Relaxed structures: P4/mbm V3B2(100) on Fm-3m Cu(110)

5 cells of V3B2(100) on 10 of Cu(110), with [012] along [3-32]; the film is strained by +5.0% and +0.4% in the plane and −0.7% along its normal. The learned potential PET-MAD placed the film on the substrate, for up to three pairs of terminations. DFT then relaxed up to 6 Å on each side of the interface, with the rest of the substrate held and the rest of the film rigid, and the same atoms of each slab alone.

The interface (40 B, 100 Cu and 60 V atoms), relaxed in r2SCAN+rVV10:
200
Lattice="-7.5718 3.5694 0 -2.5239 -10.7081 0 0 0 35.84" pbc="T T F"
Cu -3.782 -8.925 6.575
Cu -8.83 -5.356 6.575
Cu -6.306 -5.356 6.575
Cu -3.782 -5.356 6.575
Cu -8.83 -1.787 6.575
Cu -6.306 -1.787 6.575
Cu -3.782 -1.787 6.575
Cu -1.258 -1.787 6.575
Cu -6.306 1.783 6.575
Cu -3.782 1.783 6.575
Cu -7.568 -7.141 7.71
Cu -5.044 -7.141 7.71
Cu -2.52 -7.141 7.71
Cu -7.568 -3.571 7.71
Cu -5.044 -3.571 7.71
Cu -2.52 -3.571 7.71
Cu -7.568 -0.002 7.71
Cu -5.044 -0.002 7.71
Cu -2.52 -0.002 7.71
Cu -7.568 3.568 7.71
Cu -6.305 -8.923 9.008
Cu -3.781 -8.923 9.008
Cu -8.829 -5.354 9.008
Cu -6.305 -5.354 9.008
Cu -3.781 -5.354 9.008
Cu -8.829 -1.784 9.008
Cu -6.305 -1.785 9.008
Cu -3.781 -1.784 9.008
Cu -1.257 -1.784 9.008
Cu -6.305 1.785 9.008
Cu -7.57 -7.139 10.243
Cu -5.046 -7.139 10.243
Cu -2.523 -7.139 10.243
Cu -7.57 -3.57 10.243
Cu -5.046 -3.57 10.243
Cu -2.523 -3.57 10.243
Cu -7.57 0 10.243
Cu -5.046 0 10.243
Cu -2.523 0 10.243
Cu -7.57 3.569 10.243
Cu -3.786 -8.924 11.481
Cu -8.834 -5.354 11.481
Cu -6.31 -5.354 11.481
Cu -3.786 -5.354 11.481
Cu -1.262 -5.354 11.481
Cu -6.31 -1.785 11.481
Cu -3.786 -1.785 11.481
Cu -1.262 -1.785 11.481
Cu -6.31 1.785 11.481
Cu -3.786 1.785 11.481
Cu -2.546 -10.666 12.689
Cu -7.594 -7.095 12.737
Cu -5.035 -7.12 12.71
Cu -5.059 -0.061 12.703
Cu -2.548 0.021 12.693
Cu -2.507 -7.116 12.775
Cu -7.558 -3.552 12.797
Cu -5.05 -3.563 12.796
Cu -2.525 -3.621 12.796
Cu -7.559 -0.059 12.759
Cu -1.308 -1.761 13.839
Cu -6.349 -8.861 13.858
Cu -6.338 1.823 13.903
Cu -3.761 -8.828 14.035
Cu -6.297 -5.378 13.976
Cu -3.778 -5.405 14.049
Cu -8.867 -5.343 13.992
Cu -3.778 -1.886 14.078
Cu -8.829 -1.812 14.061
Cu -6.356 -1.899 14.328
Cu -0.075 -0.052 15.103
Cu -5.119 0.06 15.058
Cu -2.55 0.111 15.087
Cu -5.086 -7.145 15.219
Cu -7.774 0.178 15.21
Cu -7.537 -7.031 15.31
Cu -7.556 -3.907 15.43
Cu -5.072 -3.805 15.399
Cu -2.461 -7.028 15.539
Cu -2.656 -4.099 15.821
Cu -1.998 -1.852 16.094
Cu -3.759 1.719 16.203
Cu -4.407 -1.676 16.445
Cu -6.114 1.8 16.367
Cu -9.024 -5.606 16.518
Cu -8.284 -1.874 16.479
Cu -3.791 -8.775 16.665
Cu -4.196 -5.726 16.846
Cu -6.425 -0.45 17.089
Cu -6.291 -2.935 17.326
Cu -0.271 -0.674 17.335
Cu -6.551 -5.31 17.46
Cu -0.929 -3.072 17.744
Cu -2.362 0.098 17.732
Cu -5.572 -7.619 17.872
Cu -7.933 -7.188 18.089
Cu -8.521 -3.895 18.088
Cu -2.245 -4.989 18.217
Cu -4.466 0.829 18.227
Cu -3.086 -2.128 18.298
V -4.565 -4.14 18.846
V -2.508 -9.619 18.892
V -3.389 -7.082 18.852
V -5.411 -1.373 19.008
V -6.605 1.507 18.971
B -7.847 -5.492 19.462
B -6.881 -8.283 19.573
B -2.256 -3.401 19.605
B -8.882 -2.606 19.642
B -3.336 -0.436 19.58
V -1.17 -1.241 19.947
V -4.72 -9.073 19.961
V -5.694 -6.213 19.967
V -6.696 -3.393 19.985
V -7.687 -0.566 20.006
V -1.959 -8.056 20.69
V -8.561 -7.346 20.695
V -2.994 -5.214 20.716
V -3.971 -2.359 20.729
V -5.019 0.501 20.741
B -3.037 -10.064 21.075
B -4.034 -7.222 21.077
B -5.034 -4.369 21.09
B -6.041 -1.528 21.139
B -7.081 1.343 21.123
V -6.194 -8.04 21.693
V -7.191 -5.206 21.679
V -1.629 -3.068 21.711
V -8.192 -2.35 21.713
V -2.644 -0.192 21.704
B -9.373 -6.037 22.343
B -2.808 -6.755 22.35
B -3.811 -3.911 22.356
B -4.813 -1.045 22.37
B -5.837 1.828 22.356
V -3.894 -8.786 22.749
V -4.902 -5.939 22.748
V -5.899 -3.086 22.765
V -0.363 -0.929 22.754
V -6.913 -0.221 22.768
V -7.683 -7.002 23.513
V -2.124 -4.869 23.519
V -8.686 -4.153 23.515
V -3.13 -2.01 23.522
V -4.147 0.849 23.522
B -5.588 -7.824 23.905
B -6.598 -4.974 23.904
B -1.042 -2.827 23.915
B -7.602 -2.118 23.916
B -2.055 0.032 23.91
V -2.415 -9.849 24.55
V -3.425 -6.993 24.55
V -4.434 -4.138 24.55
V -5.444 -1.282 24.55
V -6.453 1.573 24.55
B -6.818 -8.298 25.155
B -7.827 -5.442 25.155
B -2.275 -3.301 25.155
B -8.837 -2.587 25.155
B -3.284 -0.445 25.155
V -4.701 -9.111 25.56
V -5.711 -6.255 25.56
V -6.721 -3.4 25.56
V -1.168 -1.258 25.56
V -7.73 -0.545 25.56
V -1.959 -8.054 26.329
V -8.521 -7.34 26.329
V -2.969 -5.198 26.329
V -3.978 -2.343 26.329
V -4.988 0.513 26.329
B -3.026 -10.082 26.792
B -4.036 -7.226 26.792
B -5.045 -4.371 26.792
B -6.055 -1.515 26.792
B -7.064 1.34 26.792
V -6.2 -8.063 27.31
V -7.21 -5.207 27.31
V -1.657 -3.066 27.31
V -8.219 -2.352 27.31
V -2.666 -0.21 27.31
B -2.755 -6.73 28.007
B -9.317 -6.017 28.007
B -3.765 -3.875 28.007
B -4.774 -1.019 28.007
B -5.784 1.836 28.007
V -3.88 -8.791 28.428
V -4.889 -5.935 28.428
V -5.899 -3.08 28.428
V -0.346 -0.938 28.428
V -6.908 -0.224 28.428
V -7.536 -6.936 29.076
V -1.983 -4.795 29.076
V -8.545 -4.081 29.076
V -2.993 -1.939 29.076
V -4.002 0.916 29.076
B -5.616 -7.834 29.311
B -6.626 -4.979 29.311
B -1.073 -2.837 29.311
B -7.635 -2.123 29.311
B -2.083 0.018 29.311

The strained slab of P4/mbm V3B2(100) alone (40 B and 60 V atoms), relaxed in r2SCAN+rVV10:
100
Lattice="-7.5718 3.5694 0 -2.5239 -10.7081 0 0 0 24" pbc="T T F"
V -3.288 -6.969 6.834
V -9.853 -6.252 6.835
V -4.301 -4.11 6.835
V -5.308 -1.256 6.834
V -6.32 1.596 6.835
B -6.85 -8.316 7.481
B -7.859 -5.46 7.481
B -2.307 -3.319 7.481
B -8.869 -2.605 7.481
B -3.316 -0.463 7.481
V -4.751 -9.114 7.798
V -5.761 -6.258 7.799
V -6.77 -3.403 7.798
V -1.218 -1.261 7.798
V -7.78 -0.547 7.799
V -1.991 -8.064 8.529
V -8.553 -7.35 8.528
V -3 -5.208 8.529
V -4.01 -2.352 8.529
V -5.019 0.503 8.529
B -3.049 -10.082 8.922
B -4.059 -7.226 8.921
B -5.068 -4.371 8.922
B -6.078 -1.516 8.922
B -7.088 1.34 8.922
V -6.174 -8.045 9.558
V -7.184 -5.189 9.558
V -1.631 -3.048 9.558
V -8.193 -2.334 9.558
V -2.641 -0.192 9.558
B -2.818 -6.755 10.21
B -9.38 -6.041 10.21
B -3.827 -3.9 10.21
B -4.837 -1.044 10.21
B -5.847 1.812 10.21
V -3.891 -8.785 10.598
V -4.901 -5.929 10.598
V -5.91 -3.074 10.598
V -0.357 -0.932 10.598
V -6.92 -0.218 10.598
V -7.689 -7.004 11.362
V -2.136 -4.863 11.362
V -8.698 -4.149 11.362
V -3.145 -2.007 11.362
V -4.155 0.848 11.362
B -5.592 -7.821 11.76
B -6.601 -4.966 11.76
B -1.049 -2.824 11.76
B -7.611 -2.11 11.76
B -2.058 0.032 11.76
V -2.423 -9.845 12.4
V -3.433 -6.989 12.4
V -4.442 -4.134 12.4
V -5.452 -1.278 12.4
V -6.461 1.577 12.4
B -6.826 -8.294 13.004
B -7.835 -5.439 13.004
B -2.283 -3.297 13.004
B -8.845 -2.583 13.004
B -3.292 -0.442 13.004
V -4.709 -9.107 13.41
V -5.719 -6.252 13.41
V -6.729 -3.396 13.41
V -1.176 -1.255 13.41
V -7.738 -0.541 13.41
V -1.967 -8.05 14.179
V -8.529 -7.336 14.179
V -2.977 -5.195 14.179
V -3.986 -2.339 14.179
V -4.996 0.516 14.179
B -3.034 -10.078 14.641
B -4.044 -7.223 14.641
B -5.053 -4.367 14.641
B -6.063 -1.512 14.641
B -7.072 1.344 14.641
V -6.208 -8.059 15.159
V -7.218 -5.204 15.159
V -1.665 -3.062 15.159
V -8.227 -2.348 15.159
V -2.675 -0.207 15.159
B -2.763 -6.727 15.856
B -9.325 -6.013 15.856
B -3.773 -3.871 15.856
B -4.782 -1.016 15.856
B -5.792 1.84 15.856
V -3.888 -8.787 16.278
V -4.897 -5.932 16.278
V -5.907 -3.076 16.278
V -0.354 -0.935 16.278
V -6.916 -0.221 16.278
V -7.544 -6.933 16.926
V -1.991 -4.791 16.926
V -8.553 -4.077 16.926
V -3.001 -1.935 16.926
V -4.01 0.92 16.926
B -5.624 -7.831 17.16
B -6.634 -4.975 17.16
B -1.081 -2.833 17.16
B -7.643 -2.12 17.16
B -2.091 0.022 17.16

The interface (40 B, 100 Cu and 60 V atoms), relaxed in r2SCAN+rVV10:
200
Lattice="-7.5718 3.5694 0 -2.5239 -10.7081 0 0 0 35.84" pbc="T T F"
Cu -3.782 -8.925 6.544
Cu -8.83 -5.356 6.544
Cu -6.306 -5.356 6.544
Cu -3.782 -5.356 6.544
Cu -8.83 -1.787 6.544
Cu -6.306 -1.787 6.544
Cu -3.782 -1.787 6.544
Cu -1.258 -1.787 6.544
Cu -6.306 1.783 6.544
Cu -3.782 1.783 6.544
Cu -7.568 -7.141 7.679
Cu -5.044 -7.141 7.679
Cu -2.52 -7.141 7.679
Cu -7.568 -3.571 7.679
Cu -5.044 -3.571 7.679
Cu -2.52 -3.571 7.679
Cu -7.568 -0.002 7.679
Cu -5.044 -0.002 7.679
Cu -2.52 -0.002 7.679
Cu -7.568 3.568 7.679
Cu -6.305 -8.923 8.976
Cu -3.781 -8.923 8.976
Cu -8.829 -5.354 8.976
Cu -6.305 -5.354 8.976
Cu -3.781 -5.354 8.976
Cu -8.829 -1.784 8.976
Cu -6.305 -1.785 8.976
Cu -3.781 -1.784 8.976
Cu -1.257 -1.784 8.976
Cu -6.305 1.785 8.976
Cu -7.57 -7.139 10.211
Cu -5.046 -7.139 10.211
Cu -2.523 -7.139 10.211
Cu -7.57 -3.57 10.211
Cu -5.046 -3.57 10.211
Cu -2.523 -3.57 10.211
Cu -7.57 0 10.211
Cu -5.046 0 10.211
Cu -2.523 0 10.211
Cu -7.57 3.569 10.211
Cu -3.786 -8.924 11.45
Cu -8.834 -5.354 11.45
Cu -6.31 -5.354 11.45
Cu -3.786 -5.354 11.45
Cu -1.262 -5.354 11.45
Cu -6.31 -1.785 11.45
Cu -3.786 -1.785 11.45
Cu -1.262 -1.785 11.45
Cu -6.31 1.785 11.45
Cu -3.786 1.785 11.45
Cu -7.566 -7.151 12.654
Cu -2.523 -7.083 12.733
Cu -5.044 -3.576 12.699
Cu -7.588 -3.543 12.672
Cu -7.588 -0.006 12.718
Cu -5.025 -0.002 12.689
Cu -2.514 -0.002 12.703
Cu -0.014 -0.023 12.671
Cu -5.04 -7.138 12.776
Cu -2.55 -3.612 12.758
Cu -8.859 -5.356 13.868
Cu -6.279 -5.342 13.914
Cu -6.328 -1.759 13.902
Cu -6.302 1.748 13.908
Cu -6.292 -8.931 14.016
Cu -3.783 -8.91 13.979
Cu -1.295 -1.858 13.985
Cu -3.792 -1.813 13.97
Cu -3.804 -5.367 14.116
Cu -1.266 -5.255 14.114
Cu -7.491 -7.1 15.05
Cu -7.603 -3.595 15.085
Cu -2.607 -0.061 15.148
Cu -7.56 3.479 15.094
Cu -2.518 -7.094 15.234
Cu -4.989 -3.52 15.187
Cu -5.068 -0.027 15.183
Cu -7.599 0.119 15.426
Cu -2.579 -3.527 15.468
Cu -5.035 -7.274 15.558
Cu -8.81 -5.449 16.269
Cu -6.147 -5.234 16.334
Cu -6.427 -1.896 16.28
Cu -6.076 1.905 16.341
Cu -3.827 -9.258 16.401
Cu -1.393 -1.597 16.537
Cu -3.865 -1.619 16.678
Cu -1.31 -5.122 16.843
Cu -3.758 -5.413 17.022
Cu -3.703 1.225 17.03
Cu -7.205 -6.987 17.383
Cu -2.749 -7.604 17.531
Cu -7.735 -3.741 17.469
Cu -9.711 -7.23 17.59
Cu -5.795 -0.024 17.552
Cu -5.132 -3.468 17.683
Cu -5.055 -7.59 18.302
Cu -1.784 0.182 18.367
Cu -7.933 0.976 18.416
Cu -7.008 -1.778 18.591
V -2.927 -3.506 19.014
V -8.516 -5.603 19.113
V -5.15 2.125 19.132
V -1.892 -6.278 19.193
V -4.077 -0.717 19.154
B -6.574 -6.563 19.429
B -1.984 -1.556 19.446
B -3.097 1.331 19.41
B -7.502 -3.645 19.536
B -8.529 -0.761 19.519
V -4.285 -5.581 19.835
V -3.261 -8.524 19.931
V -5.259 -2.817 20.037
V -7.351 2.941 20.004
V -6.288 0.071 20.084
B -7.731 -6.983 20.68
B -2.174 -4.777 20.702
B -8.716 -4.107 20.715
B -3.164 -1.996 20.676
B -4.191 0.877 20.696
V -5.585 -7.782 21.009
V -6.578 -4.928 21.036
V -2.066 0.071 21.041
V -1.035 -2.761 21.071
V -7.603 -2.049 21.124
V -2.821 -6.692 21.812
V -9.383 -5.984 21.828
V -3.835 -3.845 21.826
V -4.834 -0.999 21.858
V -5.848 1.866 21.861
B -3.888 -8.727 22.179
B -4.885 -5.885 22.166
B -5.906 -3.032 22.233
B -0.357 -0.873 22.218
B -6.917 -0.16 22.252
V -7.061 -6.719 22.847
V -1.523 -4.569 22.87
V -8.078 -3.868 22.866
V -2.526 -1.714 22.859
V -3.533 1.14 22.855
B -2.673 -8.258 23.464
B -9.232 -7.54 23.48
B -3.682 -5.416 23.461
B -4.683 -2.562 23.484
B -5.693 0.305 23.494
V -4.759 -7.446 23.848
V -5.766 -4.598 23.862
V -6.771 -1.736 23.878
V -1.227 0.414 23.859
V -7.786 1.129 23.875
V -1.983 -6.371 24.66
V -8.545 -5.657 24.66
V -2.993 -3.515 24.66
V -4.002 -0.66 24.66
V -5.012 2.196 24.66
B -6.455 -6.479 25.051
B -7.465 -3.624 25.051
B -1.912 -1.482 25.051
B -8.474 -0.768 25.051
B -2.922 1.373 25.051
V -3.283 -8.502 25.656
V -4.292 -5.647 25.656
V -5.302 -2.791 25.656
V -6.311 0.064 25.656
V -7.321 2.92 25.656
B -7.677 -6.947 26.321
B -2.124 -4.806 26.321
B -8.687 -4.092 26.321
B -3.134 -1.95 26.321
B -4.143 0.905 26.321
V -5.613 -7.779 26.701
V -6.623 -4.923 26.701
V -1.07 -2.782 26.701
V -7.632 -2.068 26.701
V -2.08 0.074 26.701
V -2.801 -6.698 27.459
V -9.363 -5.984 27.459
V -3.81 -3.843 27.459
V -4.82 -0.987 27.459
V -5.829 1.868 27.459
B -3.96 -8.763 27.814
B -4.97 -5.907 27.814
B -5.979 -3.052 27.814
B -0.427 -0.91 27.814
B -6.989 -0.196 27.814
V -7.085 -6.708 28.597
V -1.532 -4.567 28.597
V -8.095 -3.853 28.597
V -2.542 -1.711 28.597
V -3.552 1.144 28.597
B -2.761 -8.314 28.966
B -3.77 -5.459 28.966
B -4.78 -2.603 28.966
B -5.79 0.252 28.966
B -6.799 3.108 28.966
V -4.634 -7.391 29.346
V -5.644 -4.536 29.346
V -6.653 -1.68 29.346
V -1.101 0.461 29.346
V -7.663 1.175 29.346

The strained slab of P4/mbm V3B2(100) alone (40 B and 60 V atoms), relaxed in r2SCAN+rVV10:
100
Lattice="-7.5718 3.5694 0 -2.5239 -10.7081 0 0 0 24" pbc="T T F"
V -1.923 -6.337 6.91
V -8.485 -5.623 6.909
V -2.932 -3.481 6.909
V -3.942 -0.626 6.909
V -4.951 2.23 6.909
B -6.592 -6.536 7.276
B -1.04 -4.394 7.276
B -7.602 -3.68 7.276
B -2.049 -1.538 7.276
B -3.059 1.317 7.276
V -3.303 -8.494 7.67
V -4.312 -5.638 7.67
V -5.322 -2.783 7.67
V -6.331 0.073 7.67
V -7.341 2.929 7.67
B -7.774 -6.985 8.464
B -2.221 -4.843 8.464
B -8.784 -4.13 8.464
B -3.231 -1.988 8.464
B -4.241 0.868 8.464
V -5.58 -7.766 8.786
V -6.59 -4.91 8.786
V -1.037 -2.768 8.786
V -7.599 -2.055 8.786
V -2.047 0.087 8.786
V -2.847 -6.705 9.571
V -9.409 -5.991 9.571
V -3.857 -3.849 9.571
V -4.866 -0.994 9.571
V -5.876 1.861 9.571
B -3.89 -8.728 9.94
B -4.9 -5.872 9.94
B -5.909 -3.017 9.94
B -0.357 -0.875 9.94
B -6.919 -0.161 9.94
V -7.075 -6.712 10.596
V -1.522 -4.57 10.596
V -8.085 -3.856 10.596
V -2.532 -1.715 10.596
V -3.542 1.141 10.596
B -2.682 -8.263 11.21
B -3.691 -5.408 11.21
B -4.701 -2.552 11.21
B -5.71 0.303 11.21
B -6.72 3.159 11.21
V -4.774 -7.447 11.598
V -5.783 -4.591 11.598
V -6.793 -1.736 11.598
V -1.24 0.406 11.598
V -7.802 1.12 11.598
V -1.995 -6.371 12.395
V -8.557 -5.657 12.395
V -3.004 -3.516 12.395
V -4.014 -0.66 12.395
V -5.023 2.195 12.395
B -6.467 -6.479 12.786
B -7.476 -3.624 12.786
B -1.923 -1.482 12.786
B -8.486 -0.768 12.786
B -2.933 1.373 12.786
V -3.294 -8.502 13.39
V -4.303 -5.647 13.39
V -5.313 -2.792 13.39
V -6.323 0.064 13.39
V -7.332 2.919 13.39
B -7.688 -6.948 14.055
B -2.136 -4.806 14.055
B -8.698 -4.092 14.055
B -3.145 -1.95 14.055
B -4.155 0.905 14.055
V -5.625 -7.779 14.436
V -6.634 -4.924 14.436
V -1.081 -2.782 14.436
V -7.644 -2.068 14.436
V -2.091 0.073 14.436
V -2.812 -6.699 15.194
V -9.374 -5.985 15.194
V -3.822 -3.843 15.194
V -4.831 -0.988 15.194
V -5.841 1.868 15.194
B -3.972 -8.763 15.548
B -4.981 -5.908 15.548
B -5.991 -3.052 15.548
B -0.438 -0.911 15.548
B -7.001 -0.197 15.548
V -7.097 -6.709 16.332
V -1.544 -4.567 16.332
V -8.106 -3.853 16.332
V -2.554 -1.712 16.332
V -3.563 1.144 16.332
B -2.772 -8.315 16.7
B -3.782 -5.459 16.7
B -4.791 -2.604 16.7
B -5.801 0.252 16.7
B -6.811 3.107 16.7
V -4.646 -7.391 17.081
V -5.655 -4.536 17.081
V -6.665 -1.681 17.081
V -1.112 0.461 17.081
V -7.674 1.175 17.081

The interface (40 B, 100 Cu and 60 V atoms), relaxed in r2SCAN+rVV10:
200
Lattice="-7.5718 3.5694 0 -2.5239 -10.7081 0 0 0 35.84" pbc="T T F"
Cu -3.782 -8.925 6.511
Cu -8.83 -5.356 6.511
Cu -6.306 -5.356 6.511
Cu -3.782 -5.356 6.511
Cu -8.83 -1.787 6.511
Cu -6.306 -1.787 6.511
Cu -3.782 -1.787 6.511
Cu -1.258 -1.787 6.511
Cu -6.306 1.783 6.511
Cu -3.782 1.783 6.511
Cu -7.568 -7.141 7.646
Cu -5.044 -7.141 7.646
Cu -2.52 -7.141 7.646
Cu -7.568 -3.571 7.646
Cu -5.044 -3.571 7.646
Cu -2.52 -3.571 7.646
Cu -7.568 -0.002 7.646
Cu -5.044 -0.002 7.646
Cu -2.52 -0.002 7.646
Cu -7.568 3.568 7.646
Cu -6.305 -8.923 8.943
Cu -3.781 -8.923 8.943
Cu -8.829 -5.354 8.943
Cu -6.305 -5.354 8.943
Cu -3.781 -5.354 8.943
Cu -8.829 -1.784 8.943
Cu -6.305 -1.785 8.943
Cu -3.781 -1.784 8.943
Cu -1.257 -1.784 8.943
Cu -6.305 1.785 8.943
Cu -7.57 -7.139 10.178
Cu -5.046 -7.139 10.178
Cu -2.523 -7.139 10.178
Cu -7.57 -3.57 10.178
Cu -5.046 -3.57 10.178
Cu -2.523 -3.57 10.178
Cu -7.57 0 10.178
Cu -5.046 0 10.178
Cu -2.523 0 10.178
Cu -7.57 3.569 10.178
Cu -3.786 -8.924 11.416
Cu -8.834 -5.354 11.416
Cu -6.31 -5.354 11.416
Cu -3.786 -5.354 11.416
Cu -1.262 -5.354 11.416
Cu -6.31 -1.785 11.416
Cu -3.786 -1.785 11.416
Cu -1.262 -1.785 11.416
Cu -6.31 1.785 11.416
Cu -3.786 1.785 11.416
Cu -2.529 -10.699 12.649
Cu -2.526 -7.166 12.605
Cu -5.049 0.019 12.602
Cu -7.564 -7.165 12.707
Cu -5.029 -7.186 12.695
Cu -7.597 -3.574 12.709
Cu -5.048 -3.547 12.656
Cu -2.534 -3.544 12.662
Cu -7.571 0.023 12.698
Cu -2.538 -0.025 12.713
Cu -6.277 -5.37 13.77
Cu -1.316 -5.335 13.89
Cu -6.369 -1.787 13.908
Cu -3.83 -8.999 13.975
Cu -8.755 -5.403 14.019
Cu -3.82 -5.336 13.969
Cu -3.843 -1.784 13.984
Cu -1.264 -1.809 13.995
Cu -3.795 1.775 14.024
Cu -6.34 1.863 13.963
Cu -2.618 -7.19 14.94
Cu -5.234 0.053 14.938
Cu -5.206 -3.6 15.144
Cu -2.552 -3.57 15.119
Cu -0.02 -0.008 15.101
Cu -5.08 -7.165 15.217
Cu -7.669 -3.307 15.346
Cu -7.672 -0.086 15.271
Cu -2.49 -0.131 15.284
Cu -7.572 -7.828 15.99
Cu -6.788 -5.544 15.967
Cu -1.94 -5.448 16.383
Cu -9.029 -5.001 16.497
Cu -5.878 -1.642 16.508
Cu -3.66 -2.252 16.612
Cu -4.188 0.271 16.887
Cu -4.221 -4.789 16.982
Cu -1.197 -1.841 16.964
Cu -6.411 1.16 17.052
Cu -3.35 -7.347 17.171
Cu -9.761 -7.074 17.324
Cu -4.463 -9.551 17.424
Cu -6.455 -3.789 17.512
Cu -5.577 -6.765 17.567
Cu -7.721 -0.9 17.598
Cu -2.307 -3.69 18.215
Cu -6.802 -8.656 18.317
Cu -7.729 -5.967 18.281
Cu -8.719 -3.158 18.25
Cu -3.027 -0.957 18.411
B -4.546 -7.975 18.897
B -5.553 -5.109 18.881
B -6.62 -2.211 18.852
B -1.038 -0.145 18.899
B -7.618 0.683 18.867
V -2.498 -8.807 19.244
V -4.547 -3.04 19.209
V -5.532 -0.204 19.195
V -3.492 -5.913 19.263
V -6.536 2.622 19.347
V -7.238 -4.136 20.038
V -8.296 -1.271 20.029
V -2.7 0.889 20.032
V -6.222 -6.965 20.084
V -1.675 -2.003 20.07
B -1.787 -6.893 20.373
B -8.346 -6.164 20.402
B -2.817 -4.01 20.364
B -3.826 -1.166 20.378
B -4.809 1.682 20.406
V -3.914 -7.706 21.005
V -4.929 -4.838 20.997
V -5.951 -1.991 20.977
V -0.391 0.146 21.017
V -6.951 0.843 21.002
B -6.096 -8.549 21.642
B -7.112 -5.684 21.646
B -1.569 -3.556 21.632
B -8.121 -2.835 21.618
B -2.572 -0.69 21.63
V -2.64 -5.583 22.036
V -9.196 -4.865 22.045
V -3.65 -2.726 22.031
V -4.654 0.125 22.037
V -8.181 -7.726 22.061
V -4.408 -9.514 22.814
V -5.417 -6.656 22.816
V -6.429 -3.799 22.808
V -0.878 -1.665 22.814
V -7.441 -0.952 22.802
B -3.322 -7.473 23.213
B -9.884 -6.761 23.217
B -4.333 -4.617 23.209
B -5.345 -1.764 23.203
B -6.351 1.087 23.212
V -7.709 -5.922 23.836
V -2.16 -3.783 23.829
V -8.721 -3.067 23.827
V -3.168 -0.927 23.83
V -4.175 1.927 23.835
B -4.547 -7.944 24.462
B -5.556 -5.089 24.462
B -6.566 -2.233 24.462
B -1.013 -0.092 24.462
B -7.575 0.622 24.462
V -2.45 -8.766 24.851
V -3.459 -5.91 24.851
V -4.469 -3.055 24.851
V -5.478 -0.199 24.851
V -6.488 2.656 24.851
V -6.239 -6.982 25.632
V -7.248 -4.126 25.632
V -1.696 -1.984 25.632
V -8.258 -1.271 25.632
V -2.705 0.871 25.632
B -1.761 -6.869 26.024
B -8.323 -6.155 26.024
B -2.771 -4.013 26.024
B -3.78 -1.158 26.024
B -4.79 1.698 26.024
V -3.945 -7.716 26.655
V -4.954 -4.861 26.655
V -5.964 -2.005 26.655
V -0.411 0.137 26.655
V -6.974 0.85 26.655
B -6.059 -8.531 27.325
B -7.068 -5.675 27.325
B -1.516 -3.534 27.325
B -8.078 -2.82 27.325
B -2.525 -0.678 27.325
V -8.139 -7.701 27.691
V -2.586 -5.559 27.691
V -9.148 -4.846 27.691
V -3.595 -2.704 27.691
V -4.605 0.152 27.691
V -4.354 -9.494 28.414
V -5.364 -6.639 28.414
V -6.373 -3.783 28.414
V -0.821 -1.641 28.414
V -7.383 -0.928 28.414
B -3.31 -7.466 28.727
B -9.872 -6.752 28.727
B -4.319 -4.61 28.727
B -5.329 -1.755 28.727
B -6.339 1.101 28.727
V -7.931 -5.997 29.389
V -2.379 -3.855 29.389
V -8.941 -3.141 29.389
V -3.388 -1 29.389
V -4.398 1.856 29.389

The strained slab of P4/mbm V3B2(100) alone (40 B and 60 V atoms), relaxed in r2SCAN+rVV10:
100
Lattice="-7.5718 3.5694 0 -2.5239 -10.7081 0 0 0 24" pbc="T T F"
B -4.54 -7.965 6.803
B -5.55 -5.109 6.803
B -6.559 -2.254 6.803
B -1.006 -0.112 6.803
B -7.569 0.602 6.803
V -2.611 -8.859 7.081
V -3.621 -6.004 7.081
V -4.63 -3.148 7.081
V -5.64 -0.293 7.081
V -6.649 2.563 7.081
V -6.253 -6.992 7.718
V -7.263 -4.136 7.718
V -1.71 -1.995 7.718
V -8.272 -1.281 7.718
V -2.719 0.861 7.718
B -1.812 -6.91 8.133
B -8.374 -6.196 8.133
B -2.821 -4.054 8.133
B -3.831 -1.199 8.133
B -4.841 1.657 8.133
V -3.921 -7.721 8.823
V -4.931 -4.866 8.823
V -5.94 -2.01 8.823
V -0.388 0.131 8.823
V -6.95 0.845 8.823
B -6.105 -8.565 9.353
B -7.114 -5.709 9.353
B -1.562 -3.567 9.353
B -8.124 -2.854 9.353
B -2.571 -0.712 9.353
V -8.17 -7.734 9.818
V -2.617 -5.592 9.818
V -9.179 -4.878 9.818
V -3.627 -2.737 9.818
V -4.636 0.119 9.818
V -4.425 -9.536 10.575
V -5.434 -6.68 10.575
V -6.444 -3.825 10.575
V -0.891 -1.683 10.575
V -7.453 -0.969 10.575
B -3.314 -7.487 10.996
B -9.877 -6.773 10.996
B -4.324 -4.631 10.996
B -5.333 -1.776 10.996
B -6.343 1.079 10.996
V -7.706 -5.936 11.598
V -2.153 -3.795 11.598
V -8.715 -3.081 11.598
V -3.163 -0.939 11.598
V -4.172 1.916 11.598
B -4.546 -7.959 12.234
B -5.556 -5.103 12.234
B -6.565 -2.248 12.234
B -1.012 -0.106 12.234
B -7.575 0.608 12.234
V -2.449 -8.78 12.624
V -3.458 -5.925 12.624
V -4.468 -3.07 12.624
V -5.478 -0.214 12.624
V -6.487 2.641 12.624
V -6.238 -6.996 13.405
V -7.248 -4.141 13.405
V -1.695 -1.999 13.405
V -8.257 -1.285 13.405
V -2.705 0.856 13.405
B -1.76 -6.883 13.796
B -8.322 -6.169 13.796
B -2.77 -4.028 13.796
B -3.779 -1.172 13.796
B -4.789 1.683 13.796
V -3.944 -7.731 14.428
V -4.954 -4.875 14.428
V -5.963 -2.02 14.428
V -0.411 0.122 14.428
V -6.973 0.836 14.428
B -6.058 -8.546 15.097
B -7.068 -5.69 15.097
B -1.515 -3.548 15.097
B -8.077 -2.835 15.097
B -2.525 -0.693 15.097
V -8.138 -7.716 15.463
V -2.585 -5.574 15.463
V -9.147 -4.86 15.463
V -3.595 -2.719 15.463
V -4.604 0.137 15.463
V -4.354 -9.509 16.187
V -5.363 -6.653 16.187
V -6.373 -3.798 16.187
V -0.82 -1.656 16.187
V -7.382 -0.942 16.187
B -3.309 -7.481 16.5
B -9.871 -6.767 16.5
B -4.319 -4.625 16.5
B -5.328 -1.77 16.5
B -6.338 1.086 16.5
V -7.93 -6.011 17.161
V -2.378 -3.87 17.161
V -8.94 -3.156 17.161
V -3.387 -1.014 17.161
V -4.397 1.841 17.161
